Relaxed structures: TiNbSe4

Biaxial strain was applied to TiNbSe4 in the (001) plane. Positive strain is tensile. Indices refer to the conventional cell of the ordered crystal (P2/m). On the hexagonal axes of the simpler crystal in which Ti and Nb aren't told apart, (001) is of the type {0001}. The atoms and the rest of the lattice relaxed, so that the only stress is the imposed one.

TiNbSe4 (P2/m), relaxed in vdW-DF3-opt2 (Quantum ESPRESSO):
{"group": "P2/m", "cell": {"a": 6.036, "b": 3.482, "c": 6.131, "beta": 90.02}, "sites": [["Nb", "1e", 0.5, 0.5, 0], ["Se", "2m", 0.3284, 0, 0.7336], ["Se", "2n", 0.1623, 0.5, 0.2599], ["Ti", "1a", 0, 0, 0]]}

TiNbSe4 (P2/m), relaxed in LDA (Quantum ESPRESSO):
{"group": "P2/m", "cell": {"a": 5.92, "b": 3.417, "c": 5.929, "beta": 90.05}, "sites": [["Nb", "1e", 0.5, 0.5, 0], ["Se", "2m", 0.3278, 0, 0.726], ["Se", "2n", 0.1618, 0.5, 0.267], ["Ti", "1a", 0, 0, 0]]}

TiNbSe4 (P2/m), relaxed in r2SCAN+rVV10 (VASP):
{"group": "P2/m", "cell": {"a": 6.1, "b": 3.513, "c": 6.184, "beta": 90.03}, "sites": [["Nb", "1e", 0.5, 0.5, 0], ["Se", "2m", 0.329, 0, 0.2597], ["Se", "2n", 0.1628, 0.5, 0.7463], ["Ti", "1a", 0, 0, 0]]}

TiNbSe4 (P2/m), relaxed in optB88-vdW (CP2K):
{"group": "P2/m", "cell": {"a": 6.131, "b": 3.535, "c": 6.255, "beta": 90.02}, "sites": [["Nb", "1e", 0.5, 0.5, 0], ["Se", "2m", 0.3286, 0, 0.7399], ["Se", "2n", 0.1625, 0.5, 0.2539], ["Ti", "1a", 0, 0, 0]]}

TiNbSe4 (P2/m), -2% biaxial strain in the (001) plane, relaxed in r2SCAN+D3(BJ) (our DFT code):
{"group": "P2/m", "cell": {"a": 5.962, "b": 3.433, "c": 6.219, "beta": 90.06}, "sites": [["Nb", "1e", 0.5, 0.5, 0], ["Se", "2m", 0.3283, 0, 0.2626], ["Se", "2n", 0.162, 0.5, 0.7436], ["Ti", "1a", 0, 0, 0]]}

TiNbSe4 (P2/m), -2% biaxial strain in the (001) plane, relaxed in rVV10 (our DFT code):
{"group": "P2/m", "cell": {"a": 6.034, "b": 3.475, "c": 6.287, "beta": 90.02}, "sites": [["Nb", "1e", 0.5, 0.5, 0], ["Se", "2m", 0.3281, 0, 0.2653], ["Se", "2n", 0.162, 0.5, 0.7414], ["Ti", "1a", 0, 0, 0]]}

TiNbSe4 (P2/m), -2% biaxial strain in the (001) plane, relaxed in vdW-DF3-opt2 (Quantum ESPRESSO):
{"group": "P2/m", "cell": {"a": 5.915, "b": 3.413, "c": 6.199, "beta": 90.03}, "sites": [["Nb", "1e", 0.5, 0.5, 0], ["Se", "2m", 0.328, 0, 0.732], ["Se", "2n", 0.1619, 0.5, 0.2615], ["Ti", "1a", 0, 0, 0]]}

TiNbSe4 (P2/m), -2% biaxial strain in the (001) plane, relaxed in HSE06+D3(BJ) (our DFT code):
{"group": "P2/m", "cell": {"a": 5.817, "b": 3.357, "c": 5.954, "beta": 90.04}, "sites": [["Nb", "1e", 0.5, 0.5, 0], ["Se", "2m", 0.328, 0, 0.2762], ["Se", "2n", 0.1613, 0.5, 0.7307], ["Ti", "1a", 0, 0, 0]]}

TiNbSe4 (P2/m), -1% biaxial strain in the (001) plane, relaxed in r2SCAN+D3(BJ) (our DFT code):
{"group": "P2/m", "cell": {"a": 6.023, "b": 3.468, "c": 6.183, "beta": 90.05}, "sites": [["Nb", "1e", 0.5, 0.5, 0], ["Se", "2m", 0.3285, 0, 0.2619], ["Se", "2n", 0.1623, 0.5, 0.7443], ["Ti", "1a", 0, 0, 0]]}

TiNbSe4 (P2/m), -1% biaxial strain in the (001) plane, relaxed in rVV10 (our DFT code):
{"group": "P2/m", "cell": {"a": 6.096, "b": 3.511, "c": 6.248, "beta": 90.01}, "sites": [["Nb", "1e", 0.5, 0.5, 0], ["Se", "2m", 0.3283, 0, 0.2646], ["Se", "2n", 0.1622, 0.5, 0.742], ["Ti", "1a", 0, 0, 0]]}

TiNbSe4 (P2/m), -1% biaxial strain in the (001) plane, relaxed in vdW-DF3-opt2 (Quantum ESPRESSO):
{"group": "P2/m", "cell": {"a": 5.975, "b": 3.447, "c": 6.165, "beta": 90.03}, "sites": [["Nb", "1e", 0.5, 0.5, 0], ["Se", "2m", 0.3282, 0, 0.7328], ["Se", "2n", 0.1621, 0.5, 0.2607], ["Ti", "1a", 0, 0, 0]]}

TiNbSe4 (P2/m), -1% biaxial strain in the (001) plane, relaxed in HSE06+D3(BJ) (our DFT code):
{"group": "P2/m", "cell": {"a": 5.877, "b": 3.391, "c": 5.92, "beta": 90.07}, "sites": [["Nb", "1e", 0.5, 0.5, 0], ["Se", "2m", 0.3277, 0, 0.7247], ["Se", "2n", 0.1619, 0.5, 0.2686], ["Ti", "1a", 0, 0, 0]]}

TiNbSe4 (P2/m), +1% biaxial strain in the (001) plane, relaxed in r2SCAN+D3(BJ) (our DFT code):
{"group": "P2/m", "cell": {"a": 6.112, "b": 3.538, "c": 6.144, "beta": 90.02}, "sites": [["Nb", "1f", 0, 0.5, 0.5], ["Se", "2m", 0.2601, 0, 0.3289], ["Se", "2n", 0.254, 0.5, 0.8371], ["Ti", "1a", 0, 0, 0]]}

TiNbSe4 (P2/m), +1% biaxial strain in the (001) plane, relaxed in rVV10 (our DFT code):
{"group": "P2/m", "cell": {"a": 6.165, "b": 3.581, "c": 6.219, "beta": 90.0}, "sites": [["Nb", "1f", 0, 0.5, 0.5], ["Se", "2m", 0.2634, 0, 0.6713], ["Se", "2n", 0.2569, 0.5, 0.1627], ["Ti", "1a", 0, 0, 0]]}

TiNbSe4 (P2/m), +1% biaxial strain in the (001) plane, relaxed in vdW-DF3-opt2 (Quantum ESPRESSO):
{"group": "P2/m", "cell": {"a": 6.096, "b": 3.517, "c": 6.096, "beta": 90.04}, "sites": [["Nb", "1e", 0.5, 0.5, 0], ["Se", "2m", 0.3286, 0, 0.7344], ["Se", "2n", 0.1626, 0.5, 0.2592], ["Ti", "1a", 0, 0, 0]]}

TiNbSe4 (P2/m), +1% biaxial strain in the (001) plane, relaxed in HSE06+D3(BJ) (our DFT code):
{"group": "P2/m", "cell": {"a": 5.86, "b": 3.46, "c": 5.996, "beta": 90.1}, "sites": [["Nb", "1f", 0, 0.5, 0.5], ["Se", "2m", 0.2733, 0, 0.6719], ["Se", "2n", 0.2668, 0.5, 0.1624], ["Ti", "1a", 0, 0, 0]]}

TiNbSe4 (P2/m), +2% biaxial strain in the (001) plane, relaxed in r2SCAN+D3(BJ) (our DFT code):
{"group": "P2/m", "cell": {"a": 6.081, "b": 3.573, "c": 6.205, "beta": 90.02}, "sites": [["Nb", "1f", 0, 0.5, 0.5], ["Se", "2m", 0.2592, 0, 0.3292], ["Se", "2n", 0.2531, 0.5, 0.8369], ["Ti", "1a", 0, 0, 0]]}

TiNbSe4 (P2/m), +2% biaxial strain in the (001) plane, relaxed in rVV10 (our DFT code):
{"group": "P2/m", "cell": {"a": 6.124, "b": 3.617, "c": 6.28, "beta": 90.01}, "sites": [["Nb", "1f", 0, 0.5, 0.5], ["Se", "2m", 0.2628, 0, 0.671], ["Se", "2n", 0.2562, 0.5, 0.163], ["Ti", "1a", 0, 0, 0]]}

TiNbSe4 (P2/m), +2% biaxial strain in the (001) plane, relaxed in vdW-DF3-opt2 (Quantum ESPRESSO):
{"group": "P2/m", "cell": {"a": 6.057, "b": 3.552, "c": 6.156, "beta": 90.05}, "sites": [["Nb", "1f", 0, 0.5, 0.5], ["Se", "2m", 0.2649, 0, 0.6711], ["Se", "2n", 0.2585, 0.5, 0.1629], ["Ti", "1a", 0, 0, 0]]}

TiNbSe4 (P2/m), +2% biaxial strain in the (001) plane, relaxed in LDA (Quantum ESPRESSO):
{"group": "P2/m", "cell": {"a": 5.854, "b": 3.484, "c": 6.042, "beta": 90.04}, "sites": [["Nb", "1f", 0, 0.5, 0.5], ["Se", "2m", 0.2727, 0, 0.6718], ["Se", "2n", 0.2656, 0.5, 0.1622], ["Ti", "1a", 0, 0, 0]]}

TiNbSe4 (P2/m), +2% biaxial strain in the (001) plane, relaxed in r2SCAN+rVV10 (VASP):
{"group": "P2/m", "cell": {"a": 6.116, "b": 3.584, "c": 6.222, "beta": 90.01}, "sites": [["Nb", "1f", 0, 0.5, 0.5], ["Se", "2m", 0.2579, 0, 0.3294], ["Se", "2n", 0.2519, 0.5, 0.8367], ["Ti", "1a", 0, 0, 0]]}

TiNbSe4 (P2/m), +2% biaxial strain in the (001) plane, relaxed in HSE06+D3(BJ) (our DFT code):
{"group": "P2/m", "cell": {"a": 5.836, "b": 3.494, "c": 6.055, "beta": 90.1}, "sites": [["Nb", "1f", 0, 0.5, 0.5], ["Se", "2m", 0.2721, 0, 0.6717], ["Se", "2n", 0.2656, 0.5, 0.1626], ["Ti", "1a", 0, 0, 0]]}

TiNbSe4 (P2/m), +2% biaxial strain in the (001) plane, relaxed in optB88-vdW (CP2K):
{"group": "P2/m", "cell": {"a": 6.172, "b": 3.605, "c": 6.254, "beta": 90.02}, "sites": [["Nb", "1f", 0, 0.5, 0.5], ["Se", "2m", 0.2589, 0, 0.6708], ["Se", "2n", 0.2526, 0.5, 0.163], ["Ti", "1a", 0, 0, 0]]}

TiNbSe4 (P2/m), +2% biaxial strain in the (001) plane, other dimensions held, relaxed in r2SCAN+D3(BJ) (our DFT code):
{"group": "P2/m", "cell": {"a": 6.146, "b": 3.573, "c": 6.205, "beta": 90.06}, "sites": [["Nb", "1f", 0, 0.5, 0.5], ["Se", "2m", 0.2568, 0, 0.3294], ["Se", "2n", 0.2508, 0.5, 0.837], ["Ti", "1a", 0, 0, 0]]}

TiNbSe4 (P2/m), +2% biaxial strain in the (001) plane, other dimensions held, relaxed in rVV10 (our DFT code):
{"group": "P2/m", "cell": {"a": 6.208, "b": 3.617, "c": 6.28, "beta": 90.06}, "sites": [["Nb", "1f", 0, 0.5, 0.5], ["Se", "2m", 0.2597, 0, 0.3293], ["Se", "2n", 0.2533, 0.5, 0.8373], ["Ti", "1a", 0, 0, 0]]}

TiNbSe4 (P2/m), +2% biaxial strain in the (001) plane, other dimensions held, relaxed in vdW-DF3-opt2 (Quantum ESPRESSO):
{"group": "P2/m", "cell": {"a": 6.132, "b": 3.552, "c": 6.156, "beta": 90.05}, "sites": [["Nb", "1f", 0, 0.5, 0.5], ["Se", "2m", 0.2621, 0, 0.6711], ["Se", "2n", 0.2558, 0.5, 0.1629], ["Ti", "1a", 0, 0, 0]]}

TiNbSe4 (P2/m), +2% biaxial strain in the (001) plane, other dimensions held, relaxed in HSE06+D3(BJ) (our DFT code):
{"group": "P2/m", "cell": {"a": 5.887, "b": 3.494, "c": 6.055, "beta": 90.09}, "sites": [["Nb", "1f", 0, 0.5, 0.5], ["Se", "2m", 0.2701, 0, 0.6716], ["Se", "2n", 0.2638, 0.5, 0.1626], ["Ti", "1a", 0, 0, 0]]}
